Relaxed structures: amorphous Hf66Ti29Zr5 oxide

A learned potential made each cell by melting and quenching, and DFT then relaxed it at 0 K.

A cell of the glass, with its volume free (Hf22O68Ti10Zr2), relaxed in r2SCAN+rVV10:
102
Lattice="10.699 0 0 0 10.699 0 0 0 10.699" pbc="T T T"
Hf 0.829 6.675 0.049
Hf 4.213 6.919 0.023
Hf 10.586 1.153 0.188
O 6.479 10.538 0.391
Hf 8.806 4.614 0.486
O 6.708 4.05 0.562
O 3.715 0.78 0.793
O 1.734 2.475 0.839
O 8.295 8.906 0.833
Ti 2.666 9.912 0.787
O 2.505 6.097 1.159
O 10.094 5.933 1.43
O 0.577 8.19 1.44
O 7.662 6.39 1.615
O 1.158 0.153 1.664
O 9.261 0.959 1.719
O 5.014 6.134 1.724
O 4.339 3.43 2.144
Hf 9.245 7.658 2.174
O 3.207 8.904 2.204
Hf 7.385 10.468 2.227
O 6.665 1.627 2.255
O 8.552 3.718 2.318
Hf 2.926 1.943 2.448
O 5.955 8.714 2.426
Hf 6.359 3.467 2.499
Hf 3.431 5.271 2.747
Ti 6.526 6.798 2.951
O 9.103 9.637 3.142
Hf 1.493 8.273 3.331
Hf 10.387 0.662 3.377
O 2.294 3.725 3.477
O 3.892 0.507 3.706
Ti 4.817 9.415 3.683
O 7.108 5.077 3.82
O 7.939 7.569 3.85
O 1.575 1.348 3.882
O 10.443 7.464 3.881
O 2.371 6.564 3.959
O 6.212 10.607 4.053
O 10.188 2.587 4.204
Hf 9.054 4.206 4.189
O 4.837 5.908 4.199
O 0.626 9.782 4.492
O 5.626 3.109 4.573
O 2.971 8.936 4.71
O 0.137 4.922 4.782
O 9.149 0.467 5.046
O 5.347 8.214 5.03
Hf 1.398 3.072 5.147
Hf 9.3 8.87 5.113
Hf 5.144 1.286 5.283
Hf 3.662 7.115 5.52
Hf 2.333 0.071 5.558
O 3.202 2.051 5.695
Zr 6.053 4.858 5.689
O 7.979 3.817 5.851
O 7.584 9.31 5.937
O 0.774 1.365 6.301
Ti 0.303 5.92 6.288
O 9.673 7.22 6.384
O 4.171 5.32 6.499
O 4.257 10.479 6.45
O 6.762 1.33 6.569
Ti 9.8 0.823 6.656
O 1.903 6.719 6.72
O 6.928 6.531 6.82
O 1.44 4.198 6.933
Zr 6.232 8.605 7.035
O 9.971 9.766 7.055
O 1.787 9.724 7.288
Ti 7.468 2.667 7.421
O 4.212 7.899 7.434
O 9.887 5.048 7.502
O 6.088 3.937 7.592
O 9.336 2.332 7.703
Hf 2.946 5.426 8.072
Hf 8.545 6.544 8.052
Hf 3.448 9.59 8.385
O 7.819 8.374 8.523
Hf 0.137 3.566 8.685
Ti 0.204 9.373 8.694
O 5.735 9.944 8.689
O 3.609 0.87 8.917
O 1.043 1.743 9.176
O 6.886 2.226 9.205
O 10.403 7.677 9.2
O 2.223 3.955 9.267
O 7.834 5.162 9.365
O 4.65 5.434 9.37
O 2.446 6.834 9.439
Ti 5.982 4.086 9.558
O 9.844 10.517 9.614
O 1.683 9.731 9.823
Hf 5.434 0.985 9.857
Ti 2.691 2.298 9.937
O 10.587 5.114 9.922
O 4.572 2.897 10.035
Ti 7.06 8.946 10.133
O 6.095 7.534 10.346
O 9.674 2.893 10.397
O 3.875 8.913 10.363

A cell of the glass, with its volume free (Hf23O68Ti10Zr), relaxed in r2SCAN+rVV10:
102
Lattice="10.716 0 0 0 10.716 0 0 0 10.716" pbc="T T T"
O 2.751 6.862 0.13
O 7.883 3.012 0.182
O 2.446 1.363 0.475
Hf 9.264 9.914 0.497
Hf 9.729 3.748 0.69
O 3.025 9.314 0.75
Hf 6.259 2.174 0.84
O 10.006 1.654 0.875
Hf 4.381 7.775 0.932
O 8.336 8.232 0.885
O 7.655 0.326 1.334
O 3.095 4.12 1.255
O 8.114 5.331 1.313
O 0.271 8.258 1.435
O 4.697 0.978 1.558
O 0.028 5.274 1.584
O 5.898 4.117 1.868
Hf 9.359 6.85 1.874
O 5.728 8.858 1.883
Ti 2.716 2.378 2.059
O 10.119 10.406 2.436
O 3.71 6.802 2.697
Hf 8.883 1.319 2.762
O 9.294 3.349 2.773
Hf 4.278 4.809 2.841
Zr 6.049 10.485 2.813
O 6.988 2.131 2.903
O 1.299 3.145 2.97
Ti 0.241 8.991 3.194
Hf 7.415 4.287 3.319
O 0.843 6.653 3.438
O 2.288 0.935 3.489
O 3.881 2.91 3.455
O 9.365 8.095 3.534
Hf 0.015 4.737 3.6
O 8.94 5.664 3.676
O 7.673 10.218 3.965
O 5.798 5.475 4.124
Ti 2.444 6.882 4.179
O 1.945 8.832 4.211
O 4.697 10.03 4.228
O 2.84 5.013 4.477
O 9.517 1.436 4.613
Ti 3.101 10.523 4.667
Hf 2.284 2.791 4.872
O 10.422 9.653 5.099
Hf 8.375 8.824 5.192
O 7.503 3.765 5.28
O 0.484 3.893 5.337
O 6.948 7.521 5.59
O 3.465 1.321 5.783
Ti 5.527 6.377 5.804
O 3.884 7.249 5.804
O 1.415 6.669 5.897
Ti 9.958 0.738 6.124
O 0.973 1.546 6.115
Hf 0.911 8.546 6.404
O 2.608 9.764 6.448
O 4.716 4.857 6.631
O 8.355 10.381 6.65
O 2.483 3.488 6.848
Ti 7.867 3.548 6.981
Hf 2.753 5.539 7.041
O 9.703 7.845 7
O 9.27 2.193 7.197
O 9.36 4.762 7.16
Hf 0.263 3.406 7.276
O 5.13 10.249 7.431
O 6.456 2.165 7.454
O 0.182 10.183 7.55
Hf 2.439 0.897 7.561
O 5.358 7.19 7.793
Hf 3.945 8.711 7.771
O 2.104 7.718 8.148
Hf 6.761 0.324 8.193
Hf 4.898 3.449 8.245
O 6.775 4.505 8.194
O 0.991 5.079 8.202
Ti 9.297 9.471 8.261
O 7.361 9.004 8.473
O 0.936 1.854 8.626
Hf 9.826 6.244 8.592
O 3.808 1.751 8.764
O 3.456 4.906 8.909
O 2.701 10.084 8.972
O 7.893 6.601 9.211
Ti 6.395 7.657 9.217
O 8.711 0.117 9.391
O 10.029 8.463 9.555
O 9.235 4.642 9.696
O 4.856 8.83 9.761
O 5.938 0.728 9.992
O 0.475 6.491 10.091
O 5.486 3.505 10.151
Hf 7.091 4.903 10.254
Hf 1.987 5.079 10.289
Hf 1.412 8.388 10.296
Hf 4.002 0.125 10.397
Ti 0.755 1.43 10.423
O 0.851 3.411 10.609
O 0.536 10.334 10.561
O 5.749 6.508 10.681

A cell of the glass, with its volume free (Hf22O66Ti9Zr2), relaxed in r2SCAN+rVV10:
99
Lattice="10.6149 0 0 0 10.6149 0 0 0 10.6149" pbc="T T T"
O 4.457 10.37 0.005
Ti 9.769 1.49 0.102
O 3.011 7.45 0.054
O 7.899 5.665 0.17
Hf 1.985 5.472 0.374
Hf 4.059 1.776 0.545
O 8.603 3.019 0.456
O 5.388 6.039 0.586
O 1.084 9.588 0.665
Hf 6.511 10.113 0.739
O 0.547 7.027 0.776
Ti 6.922 7.065 0.958
O 8.236 0.558 1.068
O 3.289 3.79 1.067
Hf 9.554 4.878 1.14
O 5.996 3.694 1.464
O 0.12 1.513 1.644
O 5.746 1.081 1.698
O 0.815 4.346 1.727
Hf 2.089 8.253 1.671
Hf 7.368 2.305 2.113
O 2.957 6.099 2.138
O 6.682 8.544 2.183
O 3.003 1.445 2.393
Hf 4.837 5.141 2.373
O 8.612 3.92 2.742
O 6.797 6.042 2.682
O 9.376 6.313 2.663
O 3.554 9.132 2.697
Hf 2.079 3.267 2.807
O 9.857 9.125 2.763
Hf 10.084 0.398 3.174
O 8.272 1.151 3.542
O 1.361 7.587 3.502
O 3.956 3.703 3.618
O 4.613 6.496 3.936
Ti 10.039 7.709 3.869
Hf 3.266 10.603 3.887
O 6.517 2.814 4.047
Ti 8.334 5.231 4.011
Ti 6.515 7.549 4.006
O 1.264 0.081 4.117
Ti 2.72 6.438 4.117
O 0.588 2.63 4.173
O 1.749 4.869 4.193
O 8.232 7.873 4.562
O 4.927 0.75 4.71
O 9.855 6.004 5.034
O 5.665 8.739 5.006
Hf 4.816 2.759 5.162
O 6.962 5.755 5.166
O 8.846 3.759 5.326
O 9.716 0.657 5.426
Hf 7.984 1.899 5.4
Hf 0.307 4.302 5.548
Ti 0.916 1.375 5.587
O 0.154 8.264 5.694
O 2.773 1.826 5.794
O 2.52 6.794 5.9
O 3.262 9.721 5.88
O 4.701 4.586 6.201
Ti 5.327 10.073 6.191
O 6.91 0.308 6.361
O 6.432 2.85 6.512
O 0.309 2.612 6.83
O 1.951 4.359 6.819
Hf 9.574 7.114 6.891
Zr 1.923 8.566 6.907
Hf 6.617 4.928 7.027
O 0.971 0.09 7.098
O 10.209 5.235 7.375
O 8.807 9.134 7.438
O 4.77 0.999 7.52
Hf 3.427 5.538 7.464
Ti 9.7 0.146 7.613
O 8.597 1.566 7.627
O 7.675 6.761 7.658
O 5.428 8.913 7.788
Hf 2.827 0.974 7.861
O 3.228 7.422 8.08
Hf 6.612 1.669 8.265
O 0.318 7.846 8.342
O 7.398 3.782 8.544
Hf 0.724 3.949 8.5
O 5.318 5.398 8.53
Hf 7.236 8.585 8.605
O 2.671 9.769 8.585
O 2.524 4.835 9.173
O 6.994 10.563 9.34
O 9.909 10.487 9.449
O 2.859 1.924 9.532
O 0.145 2.331 9.512
Hf 4.08 8.649 9.481
O 5.559 2.458 9.842
Zr 6.321 4.398 10.133
O 0.098 4.994 10.063
Hf 10.409 8.537 10.186
O 5.98 8.252 10.275
O 8.4 8.255 10.415

A cell of the glass, with its volume free (Hf22O68Ti10Zr2), relaxed in r2SCAN+rVV10:
102
Lattice="10.6902 0 0 0 10.6902 0 0 0 10.6902" pbc="T T T"
O 8.057 10.201 0.017
O 4.298 7.101 0.168
O 4.475 3.961 0.319
O 2.115 5.338 0.435
O 0.202 10.617 0.395
O 9.945 8.203 0.525
Hf 8.356 6.792 0.686
O 1.801 8 0.797
O 10.19 5.699 0.899
Zr 7.252 3.465 0.991
O 6.919 1.509 1.076
O 5.618 9.947 1.055
Hf 10.656 1.813 1.266
O 9.209 3.231 1.533
Ti 4.267 0.392 1.777
Hf 3.094 4.084 1.824
Hf 0.847 9.424 1.914
O 2.956 9.842 1.984
O 7.88 5.343 2.112
Hf 3.498 7.729 2.056
O 7.797 8.366 2.102
O 1.172 3.437 2.221
Hf 7.289 10.48 2.152
O 9.11 0.76 2.252
O 3.289 1.942 2.256
O 0.942 0.728 2.705
Hf 10.117 4.753 2.706
O 3.331 5.86 2.815
O 6.287 3.491 2.884
O 5.566 0.703 3.186
O 9.766 6.861 3.435
O 1.774 7.981 3.405
O 4.829 8.3 3.398
O 10.248 9.254 3.588
Ti 8.555 8.2 3.756
O 3.613 3.661 3.878
Ti 7.177 4.904 3.887
Hf 1.943 2.115 4.006
Hf 9.901 0.63 4.113
O 10.504 2.637 4.138
O 7.098 6.719 4.06
O 7.865 10.173 4.097
O 0.826 5.383 4.185
O 8.846 4.466 4.344
Hf 5.393 2.298 4.411
Ti 0.575 7.447 4.674
Hf 2.819 5.291 4.885
O 1.11 0.59 5.099
Hf 5.743 7.8 5.069
O 4.638 6.199 5.301
O 3.674 1.665 5.354
O 6.258 4.129 5.39
O 1.703 3.541 5.637
O 7.965 8.315 5.614
O 6.717 1.476 5.714
Hf 10.325 4.144 5.874
O 2.001 6.872 5.915
O 9.431 0.187 6.012
O 5.574 9.576 6.117
O 9.814 6.142 6.21
O 0.36 8.601 6.171
Hf 7.587 10.257 6.351
O 9.072 2.77 6.546
O 3.498 4.774 6.808
Ti 5.375 5.199 6.876
O 6.404 6.883 6.946
Hf 0.567 10.583 6.889
Hf 3.11 2.724 7.043
O 2.389 9.752 7.116
Hf 8.427 7.079 7.29
O 1.374 1.749 7.507
Zr 7.281 2.616 7.456
O 5.27 3.332 7.525
Ti 1.879 7.884 7.51
Hf 4.285 9.97 7.576
O 7.749 4.868 7.701
O 10.653 4.187 8.012
O 3.764 7.979 8.032
O 8.529 9 7.971
O 7.173 0.628 8.08
O 4.115 1.195 8.167
O 10.176 0.507 8.546
Ti 10.665 2.382 8.663
O 1.823 6.339 8.694
O 5.135 5.754 8.756
O 0.633 8.551 8.848
O 2.985 3.455 8.994
Ti 8.948 4.668 9.002
O 5.429 9.484 9.146
O 8.833 2.806 9.213
O 9.457 6.534 9.172
Ti 5.352 7.566 9.448
Hf 3.327 5.336 9.541
O 6.385 2.546 9.615
Ti 4.549 2.57 9.608
Hf 9.662 9.604 9.661
Hf 6.421 0.39 10.028
O 7.024 7.495 10.043
O 0.691 2.532 10.252
Hf 0.671 6.83 10.345
O 7.748 4.977 10.397
O 4.409 1.135 10.688

A cell of the glass, with its volume free (Hf22O66Ti10Zr), relaxed in r2SCAN+rVV10:
99
Lattice="10.617 0 0 0 10.617 0 0 0 10.617" pbc="T T T"
O 1.595 3.418 0.448
O 9.342 9.474 0.444
O 9.508 3.732 0.547
Hf 2.859 1.739 0.602
Hf 2.128 7.726 0.621
O 5.935 7.608 0.652
O 10.147 1.359 0.772
Ti 5.261 5.828 0.753
Ti 5.071 9.463 0.815
O 7.205 2.453 0.878
Hf 7.905 8.119 1.044
O 1.075 6.119 1.355
O 8.513 6.279 1.422
Ti 10.598 10.37 1.592
Hf 2.628 4.707 1.828
O 3.626 6.591 1.758
O 4.654 0.747 1.862
Hf 10.016 5.139 1.921
O 6.639 9.61 1.915
O 1.79 0.571 1.987
O 5.721 4.664 1.981
Hf 8.754 2.074 2.124
O 3.609 8.983 2.067
Hf 5.574 2.607 2.17
O 3.498 2.91 2.179
O 0.782 8.636 2.278
O 9.511 0.312 2.934
O 1.009 4.206 3.041
O 8.723 8.448 2.985
O 8.875 3.785 3.13
Zr 3.314 0.197 3.313
O 7.085 1.547 3.258
Hf 3.788 7.48 3.74
Ti 10.349 7.989 3.655
O 3.321 5.313 3.757
O 9.928 6.139 3.824
O 5.737 8.069 3.865
Hf 7.096 9.917 3.879
O 5.303 3.118 4.141
O 5.361 0.126 4.574
O 1.574 7.126 4.623
O 3.117 9.223 4.605
O 6.501 5.38 4.699
Hf 8.482 4.856 4.845
Hf 1.362 5.08 4.827
O 3.167 1.278 5.006
Ti 4.669 4.725 5.093
O 10.503 8.983 5.235
Hf 6.389 2.006 5.449
O 7.836 8.831 5.442
O 7.817 0.628 5.48
O 2.73 3.843 5.647
O 4.439 6.525 5.571
Hf 6.521 7.294 5.645
O 10.31 4.282 5.684
O 7.916 3.28 6.017
O 8.362 6.373 6.181
Hf 4.036 10.204 6.193
Hf 9.291 10.233 6.417
O 10.192 1.37 6.484
O 5.323 8.705 6.479
Ti 3.344 2.42 6.625
O 5.062 3.739 6.641
Hf 0.988 7.879 6.611
O 5.118 1.288 6.927
O 1.423 5.906 6.877
Hf 9.677 3.082 7.19
O 2.62 0.814 7.339
O 2.749 8.5 7.306
O 6.463 6.924 7.804
O 9.985 7.487 7.835
O 0.476 9.623 7.773
Ti 8.318 6.547 8.088
Hf 4.565 7.742 8.149
O 3.891 5.816 8.209
O 3.06 3.309 8.276
O 4.379 9.914 8.251
O 8.615 9.977 8.275
O 8.627 4.805 8.403
O 0.575 3.792 8.493
Ti 2.008 5.184 8.45
O 6.467 2.648 8.713
Hf 2.305 10.09 8.833
Hf 4.848 4.067 8.878
O 9.195 2.291 9.037
Hf 5.339 0.885 9.12
Ti 9.774 8.972 9.187
O 1.65 6.494 9.553
O 1.462 1.242 9.694
O 8.429 7.619 9.676
Hf 7.836 3.583 9.878
Ti 0.26 2.617 9.997
O 6.337 5.04 9.966
O 3.756 8.182 10.022
O 6.254 10.165 10.144
O 3.672 0.085 10.339
O 4.608 2.435 10.314
O 1.07 9.164 10.254
O 3.823 4.885 10.611

A cell of the glass, with its volume free (Hf22O66Ti9Zr2), relaxed in r2SCAN+rVV10:
99
Lattice="10.576 0 0 0 10.576 0 0 0 10.576" pbc="T T T"
O 6.439 3.89 0.291
Hf 2.936 1.078 0.504
O 4.392 2.441 0.49
Ti 10.439 2.784 0.505
O 9.851 4.423 0.53
O 2.78 6.941 0.62
O 5.75 7.073 0.74
O 6.934 9.421 1.034
O 6.968 1.258 1.31
O 9.363 7.01 1.26
Ti 7.503 7.628 1.35
Hf 0.776 7.901 1.327
Hf 4.094 8.363 1.44
O 4.1 10.374 1.54
Ti 2.604 5.067 1.602
O 10.51 9.733 1.627
O 4.526 4.668 1.667
O 1.494 3.548 1.944
O 9.92 1.95 2.021
Hf 5.834 2.791 2.029
O 0.935 6.052 2.308
O 1.851 0.815 2.391
O 7.299 6.041 2.467
O 2.342 8.408 2.593
Ti 10.521 0.437 2.837
O 7.976 8.365 3.031
Hf 6.826 10.279 2.991
O 4.157 2.193 3.107
O 5.232 7.903 3.091
Hf 5.383 5.796 3.237
Hf 9.186 6.188 3.177
O 3.317 5.91 3.252
Ti 3.383 0.698 3.543
Ti 0.454 3.484 3.521
O 9.446 4.268 3.469
O 6.625 1.568 3.65
O 6.191 4.026 3.695
O 10.47 7.796 3.688
O 8.856 10.571 3.66
O 4.802 10.173 3.966
Zr 1.782 6.873 4.104
O 0.288 1.872 4.462
O 1.348 4.653 4.606
Hf 8.968 8.879 4.811
O 8.529 6.732 5.088
Hf 4.918 8.473 5.129
O 6.847 9.435 5.064
O 2.7 1.033 5.247
Hf 6.205 2.666 5.27
O 5.148 6.396 5.259
O 2.879 8.319 5.257
O 0.266 9.886 5.389
O 4.409 3.573 5.864
Ti 0.957 1.083 5.988
O 0.83 6.751 6.024
O 7.771 1.638 6.187
O 5.23 1.176 6.369
O 9.648 4.092 6.493
O 6.851 4.134 6.565
Hf 1.046 4.659 6.683
Hf 1.337 8.57 6.658
Hf 8.22 5.624 6.772
O 8.504 9.331 6.813
O 1.744 2.754 6.887
Hf 6.754 10.516 6.996
Hf 4.932 5.185 7.078
O 4.986 9.208 7.113
Hf 3.685 2.18 7.198
O 2.891 5.391 7.284
O 1.941 10.554 7.418
O 10.227 1.353 7.464
O 6.524 6.566 7.553
Hf 8.611 2.645 7.792
O 9.307 6.9 7.898
O 2.576 7.944 8.124
O 0.063 9.063 8.141
O 4.705 3.508 8.396
Ti 8.866 8.603 8.473
O 7.108 1.353 8.561
O 0.653 5.106 8.637
Hf 3.521 9.699 8.565
O 8.444 4.514 8.673
O 6.984 9.404 8.817
O 3.793 1.055 8.973
Zr 0.349 0.312 9.125
O 4.598 5.953 9.123
Hf 2.333 6.183 9.217
Hf 5.964 7.498 9.315
O 9.28 1.864 9.845
Hf 9.561 5.861 9.776
O 7.927 7.311 9.922
O 9.28 9.878 9.902
O 0.594 7.155 10.026
O 4.538 8.794 9.984
O 2.037 9.992 10.12
Hf 7.609 0.382 10.239
O 1.268 1.922 10.183
Ti 4.822 4.097 10.209
O 2.76 4.54 10.397
